Relaxed structures from a DFT study of Al on Mo's site at the 1/2⟨111⟩ edge dislocation in Mo (Im-3m)

They can include metastable forms and reference structures, such as a clean host or a free molecule. Learned potentials proposed many of the starting structures, and made any amorphous part.

The defect in the dipole's cell (AlMo608), relaxed in PBEsol with the first 429 atoms held:
609
Lattice="39.4671 0 0 0.48 30.9928 -2.5555 0 0 7.6665" pbc="T T T"
Mo 0.737 15.525 -1.279
Mo 3.352 15.666 -1.283
Mo 16.553 15.688 -1.271
Mo 5.978 15.79 -1.285
Mo 13.926 15.808 -1.269
Mo 8.623 15.868 -1.281
Mo 11.278 15.875 -1.274
Mo 0.596 20.058 -1.292
Mo 3.249 20.169 -1.292
Mo 16.651 20.191 -1.264
Mo 5.921 20.255 -1.288
Mo 8.605 20.305 -1.281
Mo 11.294 20.31 -1.274
Mo 13.979 20.27 -1.267
Mo 39.84 24.508 -1.276
Mo 3.116 24.606 -1.279
Mo 16.776 24.633 -1.279
Mo 5.853 24.684 -1.278
Mo 8.585 24.732 -1.278
Mo 11.314 24.739 -1.277
Mo 14.043 24.704 -1.277
Mo 36.798 28.696 -1.271
Mo 39.632 28.833 -1.274
Mo 19.711 28.874 -1.284
Mo 2.982 28.958 -1.275
Mo 16.897 29.002 -1.282
Mo 5.782 29.067 -1.276
Mo 8.563 29.141 -1.276
Mo 14.105 29.103 -1.283
Mo 11.332 29.156 -1.281
Mo 7.921 9.15 -0.061
Mo 0.536 0.027 -0.001
Mo 17.433 0.123 -0.001
Mo 3.369 0.162 -0.002
Mo 6.193 0.287 -0.003
Mo 14.602 0.259 -0.001
Mo 8.998 0.365 -0.001
Mo 11.792 0.355 -0.001
Mo 26 4.092 0.002
Mo 28.751 4.053 -0.001
Mo 31.499 4.063 -0.003
Mo 34.255 4.121 -0.004
Mo 23.237 4.174 0.003
Mo 37.024 4.211 -0.005
Mo 0.342 4.321 -0.009
Mo 20.457 4.281 0.006
Mo 3.151 4.448 -0.015
Mo 17.654 4.41 0.012
Mo 6.005 4.602 -0.018
Mo 14.806 4.567 0.015
Mo 11.882 4.737 0
Mo 8.942 4.756 -0.001
Mo 26.061 8.509 -0.007
Mo 28.769 8.474 -0.003
Mo 31.477 8.481 0.001
Mo 34.185 8.527 0.005
Mo 23.36 8.578 -0.009
Mo 36.887 8.604 0.007
Mo 20.668 8.673 -0.008
Mo 39.581 8.703 0.005
Mo 2.783 8.817 0
Mo 17.996 8.785 -0.003
Mo 15.368 8.926 0.015
Mo 5.402 8.957 -0.021
Mo 10.372 9.237 0.008
Mo 36.768 13.08 0.011
Mo 20.845 13.179 -0.012
Mo 39.395 13.207 0.009
Mo 2.541 13.349 0.006
Mo 18.233 13.32 -0.008
Mo 5.145 13.5 0.004
Mo 15.631 13.474 -0.004
Mo 7.76 13.626 0.002
Mo 13.021 13.609 -0.001
Mo 10.391 13.67 0
Mo 39.271 17.75 -0.011
Mo 2.426 17.883 -0.013
Mo 5.066 17.995 -0.012
Mo 15.719 17.981 0.014
Mo 7.724 18.072 -0.007
Mo 10.396 18.096 0.002
Mo 13.065 18.064 0.01
Mo 39.064 22.264 -0.007
Mo 2.286 22.367 -0.008
Mo 15.813 22.448 0.007
Mo 4.986 22.452 -0.007
Mo 7.693 22.509 -0.004
Mo 10.401 22.529 0.001
Mo 13.109 22.507 0.004
Mo 38.8 26.642 0.008
Mo 2.124 26.756 0.004
Mo 4.898 26.854 0.002
Mo 7.657 26.924 0.001
Mo 10.407 26.95 0
Mo 13.156 26.926 -0.003
Mo 15.914 26.857 -0.004
Mo 35.763 30.797 -0.001
Mo 21.696 30.924 -0.001
Mo 38.594 30.931 -0.001
Mo 12.836 9.119 0.058
Mo 4.847 6.682 1.25
Mo 7.726 6.818 1.226
Mo 30.587 1.847 1.276
Mo 25.041 1.926 1.281
Mo 27.819 1.855 1.279
Mo 33.362 1.905 1.274
Mo 22.242 2.038 1.281
Mo 36.157 2.006 1.274
Mo 38.969 2.127 1.272
Mo 19.421 2.17 1.283
Mo 2.33 2.26 1.269
Mo 16.58 2.319 1.285
Mo 5.179 2.408 1.269
Mo 8.033 2.543 1.271
Mo 13.721 2.477 1.281
Mo 10.875 2.571 1.279
Mo 25.12 6.316 1.276
Mo 27.85 6.268 1.276
Mo 30.578 6.262 1.276
Mo 33.309 6.298 1.277
Mo 22.385 6.396 1.278
Mo 36.044 6.367 1.277
Mo 19.643 6.496 1.283
Mo 38.785 6.46 1.275
Mo 2.066 6.567 1.267
Mo 16.886 6.612 1.296
Mo 14.068 6.742 1.31
Mo 11.056 6.852 1.3
Mo 27.882 10.699 1.27
Mo 30.571 10.69 1.277
Mo 33.258 10.725 1.284
Mo 22.534 10.842 1.262
Mo 25.2 10.752 1.264
Mo 35.934 10.801 1.29
Mo 38.594 10.906 1.29
Mo 1.764 11.03 1.288
Mo 19.887 10.957 1.265
Mo 17.268 11.093 1.27
Mo 4.369 11.178 1.281
Mo 14.681 11.264 1.281
Mo 6.945 11.353 1.271
Mo 12.107 11.42 1.286
Mo 9.524 11.462 1.274
Mo 38.463 15.43 1.279
Mo 1.608 15.573 1.275
Mo 17.425 15.642 1.284
Mo 4.225 15.71 1.271
Mo 6.857 15.822 1.271
Mo 14.804 15.772 1.287
Mo 9.509 15.879 1.276
Mo 12.163 15.86 1.284
Mo 1.477 20.097 1.264
Mo 4.138 20.201 1.263
Mo 14.872 20.248 1.29
Mo 6.814 20.276 1.27
Mo 9.502 20.311 1.276
Mo 12.19 20.302 1.284
Mo 1.288 24.542 1.279
Mo 4.029 24.635 1.277
Mo 6.765 24.704 1.276
Mo 9.495 24.739 1.278
Mo 12.223 24.732 1.278
Mo 14.953 24.684 1.278
Mo 37.745 28.743 1.284
Mo 1.106 28.876 1.282
Mo 3.917 28.997 1.28
Mo 17.833 28.961 1.272
Mo 6.712 29.097 1.28
Mo 12.255 29.145 1.275
Mo 15.033 29.074 1.272
Mo 9.486 29.154 1.278
Mo 37.95 4.246 2.55
Mo 1.275 4.361 2.545
Mo 4.096 4.495 2.539
Mo 6.971 4.659 2.537
Mo 26.964 8.493 2.55
Mo 21.564 8.639 2.547
Mo 24.26 8.552 2.547
Mo 6.254 9.014 2.521
Mo 8.748 9.203 2.507
Mo 19.102 13.271 2.546
Mo 0.676 17.796 2.544
Mo 3.303 17.923 2.542
Mo 5.95 18.025 2.544
Mo 0.491 22.3 2.548
Mo 3.185 22.398 2.547
Mo 5.887 22.475 2.549
Mo 1.48 0.072 2.554
Mo 18.378 0.075 2.554
Mo 4.312 0.206 2.554
Mo 15.544 0.216 2.554
Mo 7.13 0.321 2.553
Mo 12.727 0.331 2.556
Mo 9.93 0.373 2.554
Mo 24.16 4.143 2.558
Mo 26.917 4.074 2.557
Mo 29.666 4.051 2.554
Mo 32.417 4.078 2.552
Mo 35.176 4.148 2.552
Mo 21.386 4.243 2.561
Mo 18.592 4.365 2.566
Mo 15.761 4.51 2.57
Mo 12.871 4.684 2.567
Mo 9.923 4.78 2.555
Mo 29.671 8.472 2.554
Mo 32.38 8.492 2.558
Mo 35.087 8.55 2.561
Mo 37.787 8.635 2.562
Mo 1.008 8.739 2.56
Mo 18.882 8.746 2.551
Mo 3.665 8.86 2.552
Mo 16.235 8.876 2.562
Mo 13.665 9.045 2.599
Mo 11.18 9.222 2.593
Mo 35.006 13.008 2.566
Mo 37.646 13.12 2.566
Mo 0.801 13.253 2.564
Mo 3.409 13.399 2.561
Mo 16.498 13.422 2.551
Mo 6.015 13.547 2.559
Mo 13.892 13.569 2.553
Mo 8.635 13.652 2.557
Mo 11.269 13.661 2.556
Mo 16.6 17.945 2.569
Mo 13.952 18.041 2.567
Mo 8.614 18.086 2.55
Mo 11.287 18.092 2.56
Mo 16.712 22.421 2.562
Mo 8.596 22.52 2.553
Mo 11.304 22.526 2.557
Mo 14.012 22.491 2.56
Mo 39.732 26.682 2.562
Mo 3.05 26.791 2.558
Mo 16.837 26.826 2.55
Mo 5.819 26.882 2.557
Mo 8.574 26.938 2.556
Mo 11.323 26.948 2.554
Mo 14.074 26.907 2.552
Mo 36.706 30.841 2.555
Mo 39.539 30.976 2.555
Mo 28.742 1.844 3.833
Mo 25.969 1.896 3.836
Mo 31.511 1.86 3.83
Mo 34.292 1.935 3.829
Mo 23.177 1.997 3.836
Mo 37.092 2.045 3.829
Mo 20.364 2.124 3.837
Mo 0.443 2.17 3.827
Mo 3.277 2.308 3.824
Mo 17.53 2.267 3.84
Mo 14.674 2.425 3.839
Mo 6.132 2.458 3.825
Mo 8.98 2.568 3.826
Mo 11.822 2.555 3.837
Mo 26.031 6.296 3.831
Mo 28.759 6.262 3.831
Mo 31.488 6.269 3.831
Mo 34.22 6.318 3.832
Mo 23.297 6.366 3.832
Mo 36.957 6.397 3.832
Mo 0.233 6.494 3.828
Mo 20.558 6.461 3.835
Mo 2.987 6.605 3.816
Mo 17.809 6.572 3.845
Mo 5.788 6.724 3.801
Mo 8.73 6.847 3.791
Mo 26.093 10.73 3.821
Mo 28.778 10.691 3.827
Mo 31.467 10.697 3.834
Mo 34.152 10.747 3.842
Mo 23.421 10.809 3.817
Mo 36.823 10.834 3.845
Mo 20.767 10.916 3.819
Mo 39.476 10.945 3.845
Mo 18.138 11.045 3.824
Mo 2.636 11.076 3.842
Mo 5.231 11.236 3.833
Mo 15.54 11.203 3.832
Mo 7.805 11.399 3.826
Mo 12.967 11.376 3.841
Mo 10.387 11.468 3.835
Mo 36.719 15.337 3.837
Mo 39.334 15.478 3.833
Mo 2.48 15.62 3.828
Mo 18.296 15.595 3.837
Mo 15.679 15.732 3.841
Mo 5.101 15.752 3.825
Mo 7.739 15.848 3.828
Mo 13.045 15.837 3.841
Mo 10.394 15.881 3.835
Mo 39.184 20.016 3.82
Mo 2.362 20.134 3.819
Mo 5.028 20.23 3.821
Mo 15.762 20.221 3.846
Mo 7.709 20.293 3.827
Mo 10.398 20.313 3.834
Mo 13.085 20.288 3.841
Mo 38.925 24.473 3.838
Mo 2.202 24.575 3.833
Mo 4.942 24.661 3.832
Mo 7.675 24.72 3.832
Mo 10.405 24.741 3.833
Mo 13.133 24.72 3.833
Mo 15.864 24.66 3.832
Mo 38.689 28.789 3.839
Mo 2.045 28.918 3.836
Mo 18.771 28.919 3.827
Mo 4.851 29.034 3.835
Mo 15.964 29.04 3.828
Mo 7.638 29.122 3.835
Mo 13.179 29.128 3.829
Mo 10.409 29.159 3.832
Mo 15.018 6.695 3.86
Mo 12.106 6.833 3.881
Mo 19.324 0.027 5.11
Mo 2.425 0.117 5.11
Mo 5.254 0.248 5.109
Mo 16.488 0.17 5.109
Mo 8.065 0.348 5.109
Mo 13.663 0.298 5.111
Mo 10.86 0.369 5.109
Mo 25.081 4.116 5.113
Mo 27.834 4.061 5.111
Mo 30.582 4.054 5.108
Mo 33.335 4.097 5.107
Mo 22.313 4.207 5.115
Mo 36.099 4.179 5.106
Mo 19.526 4.322 5.119
Mo 38.878 4.283 5.103
Mo 2.211 4.403 5.099
Mo 5.047 4.546 5.093
Mo 16.71 4.458 5.126
Mo 13.843 4.626 5.127
Mo 7.948 4.712 5.099
Mo 10.895 4.772 5.108
Mo 25.16 8.528 5.103
Mo 27.866 8.482 5.106
Mo 30.574 8.474 5.11
Mo 33.283 8.508 5.114
Mo 22.462 8.607 5.102
Mo 35.988 8.576 5.117
Mo 19.774 8.708 5.104
Mo 38.685 8.668 5.117
Mo 1.898 8.776 5.114
Mo 17.114 8.829 5.112
Mo 4.54 8.907 5.101
Mo 14.512 8.981 5.139
Mo 7.095 9.082 5.061
Mo 9.574 9.234 5.087
Mo 35.888 13.042 5.121
Mo 19.972 13.224 5.099
Mo 38.521 13.163 5.121
Mo 1.672 13.3 5.119
Mo 4.277 13.45 5.115
Mo 17.365 13.37 5.104
Mo 14.762 13.523 5.107
Mo 6.886 13.59 5.114
Mo 12.146 13.64 5.111
Mo 9.513 13.667 5.112
Mo 38.4 17.703 5.101
Mo 1.55 17.84 5.099
Mo 17.478 17.906 5.124
Mo 4.184 17.96 5.098
Mo 14.837 18.013 5.123
Mo 6.836 18.051 5.101
Mo 9.504 18.094 5.109
Mo 12.177 18.081 5.118
Mo 1.388 22.334 5.103
Mo 4.085 22.426 5.103
Mo 6.79 22.494 5.105
Mo 9.499 22.527 5.11
Mo 12.207 22.519 5.113
Mo 14.913 22.471 5.117
Mo 37.864 26.6 5.121
Mo 1.196 26.72 5.116
Mo 3.974 26.824 5.113
Mo 17.761 26.792 5.105
Mo 6.739 26.905 5.112
Mo 9.491 26.947 5.111
Mo 12.239 26.94 5.108
Mo 14.993 26.884 5.107
Mo 34.821 30.755 5.111
Mo 37.65 30.886 5.111
Mo 20.75 30.972 5.11
Mo 12.011 9.179 5.168
Mo 6.746 6.771 6.35
Mo 29.665 1.842 6.388
Mo 26.895 1.872 6.391
Mo 32.435 1.88 6.385
Mo 24.11 1.959 6.391
Mo 35.223 1.969 6.385
Mo 21.304 2.08 6.392
Mo 38.03 2.085 6.383
Mo 1.385 2.214 6.382
Mo 18.477 2.218 6.394
Mo 4.227 2.357 6.38
Mo 15.628 2.372 6.396
Mo 7.084 2.505 6.384
Mo 12.77 2.521 6.391
Mo 9.927 2.575 6.386
Mo 24.209 6.34 6.387
Mo 26.94 6.28 6.386
Mo 29.668 6.26 6.387
Mo 32.398 6.281 6.387
Mo 35.132 6.341 6.387
Mo 21.472 6.427 6.389
Mo 37.871 6.428 6.387
Mo 1.149 6.53 6.381
Mo 18.727 6.533 6.397
Mo 3.913 6.644 6.367
Mo 15.956 6.653 6.412
Mo 13.098 6.794 6.433
Mo 9.837 6.851 6.375
Mo 26.987 10.712 6.378
Mo 29.674 10.688 6.385
Mo 32.363 10.709 6.392
Mo 24.31 10.779 6.374
Mo 35.044 10.772 6.399
Mo 21.649 10.878 6.373
Mo 37.71 10.868 6.401
Mo 0.888 10.987 6.401
Mo 19.011 11 6.377
Mo 3.505 11.125 6.396
Mo 16.403 11.146 6.383
Mo 6.089 11.297 6.385
Mo 13.826 11.325 6.396
Mo 8.665 11.438 6.381
Mo 11.248 11.452 6.396
Mo 37.592 15.383 6.391
Mo 19.164 15.546 -1.277
Mo 27.081 19.598 -1.283
Mo 29.651 19.563 -1.282
Mo 32.244 19.622 -1.266
Mo 24.512 19.777 -1.284
Mo 34.824 19.781 -1.278
Mo 37.431 19.928 -1.287
Mo 21.925 19.951 -1.276
Mo 19.301 20.083 -1.267
Mo 28.06 24.131 -1.336
Mo 25.083 24.289 -1.31
Mo 22.274 24.424 -1.299
Mo 37.089 24.397 -1.262
Mo 19.518 24.541 -1.285
Mo 28.261 28.433 -1.284
Mo 31.103 28.44 -1.272
Mo 25.418 28.555 -1.285
Mo 33.952 28.553 -1.271
Mo 22.557 28.723 -1.286
Mo 31.366 24.157 -1.212
Mo 34.298 24.284 -1.245
Mo 26.393 21.914 -0.094
Mo 28.787 12.908 -0.007
Mo 31.459 12.919 0.004
Mo 23.47 13.049 -0.016
Mo 26.121 12.958 -0.013
Mo 34.122 12.979 0.009
Mo 28.804 17.339 -0.003
Mo 26.175 17.424 -0.006
Mo 31.423 17.369 -0.002
Mo 34.048 17.467 -0.003
Mo 23.567 17.566 -0.003
Mo 36.656 17.609 -0.007
Mo 20.965 17.724 0.005
Mo 18.351 17.862 0.011
Mo 28.856 21.804 -0.039
Mo 33.791 22.002 0.031
Mo 23.831 22.113 -0.02
Mo 36.398 22.144 0.007
Mo 21.19 22.255 -0.004
Mo 18.506 22.362 0.007
Mo 30.172 26.231 0
Mo 27.241 26.284 -0.018
Mo 33.121 26.355 0.017
Mo 24.34 26.47 -0.019
Mo 35.987 26.512 0.017
Mo 21.494 26.63 -0.015
Mo 18.691 26.756 -0.008
Mo 30.144 30.629 -0.002
Mo 27.35 30.663 -0.001
Mo 32.946 30.685 0.001
Mo 24.536 30.777 -0.002
Mo 31.285 21.813 0.092
Mo 26.046 24.236 1.239
Mo 23.206 24.383 1.25
Mo 27.908 15.145 1.271
Mo 30.566 15.122 1.277
Mo 25.264 15.217 1.266
Mo 33.212 15.189 1.284
Mo 35.843 15.298 1.282
Mo 22.644 15.352 1.269
Mo 20.033 15.496 1.276
Mo 27.951 19.566 1.269
Mo 30.529 19.558 1.288
Mo 25.367 19.708 1.268
Mo 33.108 19.665 1.287
Mo 35.689 19.834 1.275
Mo 22.794 19.898 1.278
Mo 20.179 20.041 1.286
Mo 38.304 19.974 1.266
Mo 17.537 20.158 1.291
Mo 29.161 24.159 1.275
Mo 32.38 24.199 1.327
Mo 35.236 24.32 1.307
Mo 38.009 24.434 1.286
Mo 20.435 24.504 1.268
Mo 17.691 24.605 1.274
Mo 29.207 28.428 1.277
Mo 26.369 28.509 1.273
Mo 32.049 28.47 1.281
Mo 34.903 28.601 1.285
Mo 23.51 28.667 1.269
Mo 20.66 28.825 1.27
Mo 27.009 12.933 2.545
Mo 24.353 13.016 2.54
Mo 21.717 13.132 2.541
Mo 27.046 17.379 2.549
Mo 37.526 17.657 2.547
Mo 27.176 21.837 2.454
Mo 24.683 22.056 2.512
Mo 25.312 26.4 2.537
Mo 22.436 26.582 2.538
Mo 19.623 26.717 2.546
Mo 29.678 12.908 2.552
Mo 32.35 12.931 2.561
Mo 29.675 17.336 2.555
Mo 32.303 17.392 2.554
Mo 24.442 17.524 2.554
Mo 34.919 17.513 2.553
Mo 21.833 17.67 2.557
Mo 19.225 17.819 2.565
Mo 29.617 21.782 2.617
Mo 32.098 21.88 2.626
Mo 34.644 22.053 2.58
Mo 22.07 22.211 2.552
Mo 37.283 22.186 2.553
Mo 19.405 22.329 2.557
Mo 28.233 26.241 2.557
Mo 31.173 26.266 2.555
Mo 34.086 26.413 2.574
Mo 36.929 26.557 2.569
Mo 28.285 30.642 2.555
Mo 31.077 30.64 2.556
Mo 25.479 30.731 2.552
Mo 33.884 30.72 2.557
Mo 22.648 30.87 2.554
Mo 28.795 15.128 3.828
Mo 31.447 15.143 3.836
Mo 26.145 15.188 3.822
Mo 34.092 15.219 3.839
Mo 23.514 15.303 3.823
Mo 20.903 15.449 3.829
Mo 28.82 19.533 3.826
Mo 31.39 19.586 3.846
Mo 26.249 19.68 3.834
Mo 33.963 19.727 3.84
Mo 23.654 19.834 3.827
Mo 36.558 19.882 3.826
Mo 21.057 19.998 3.84
Mo 18.418 20.12 3.844
Mo 27.052 24.136 3.799
Mo 30.376 24.16 3.843
Mo 24.139 24.339 3.796
Mo 21.357 24.464 3.821
Mo 18.601 24.575 3.828
Mo 30.156 28.424 3.838
Mo 27.315 28.464 3.827
Mo 33.001 28.508 3.838
Mo 24.463 28.611 3.825
Mo 35.854 28.65 3.841
Mo 21.607 28.774 3.826
Mo 33.35 24.24 3.877
Mo 36.168 24.36 3.853
Al 27.997 21.774 5.026
Mo 27.897 12.92 5.103
Mo 30.569 12.909 5.111
Mo 25.235 12.984 5.097
Mo 33.235 12.956 5.119
Mo 22.594 13.093 5.095
Mo 30.556 17.341 5.112
Mo 27.923 17.352 5.109
Mo 33.177 17.427 5.11
Mo 25.301 17.461 5.104
Mo 22.701 17.621 5.11
Mo 35.789 17.561 5.106
Mo 20.096 17.772 5.118
Mo 25.504 21.996 5.052
Mo 35.525 22.102 5.121
Mo 22.951 22.163 5.099
Mo 38.166 22.224 5.108
Mo 20.289 22.292 5.113
Mo 17.615 22.393 5.116
Mo 29.207 26.221 5.105
Mo 26.265 26.338 5.088
Mo 32.152 26.307 5.131
Mo 23.389 26.527 5.093
Mo 35.039 26.464 5.128
Mo 20.554 26.676 5.099
Mo 29.214 30.63 5.111
Mo 26.415 30.694 5.109
Mo 32.01 30.656 5.112
Mo 23.594 30.82 5.109
Mo 30.475 21.799 5.174
Mo 32.944 21.941 5.166
Mo 29.679 15.124 6.388
Mo 27.026 15.161 6.379
Mo 32.332 15.161 6.393
Mo 24.392 15.264 6.378
Mo 34.969 15.257 6.394
Mo 21.772 15.398 6.382
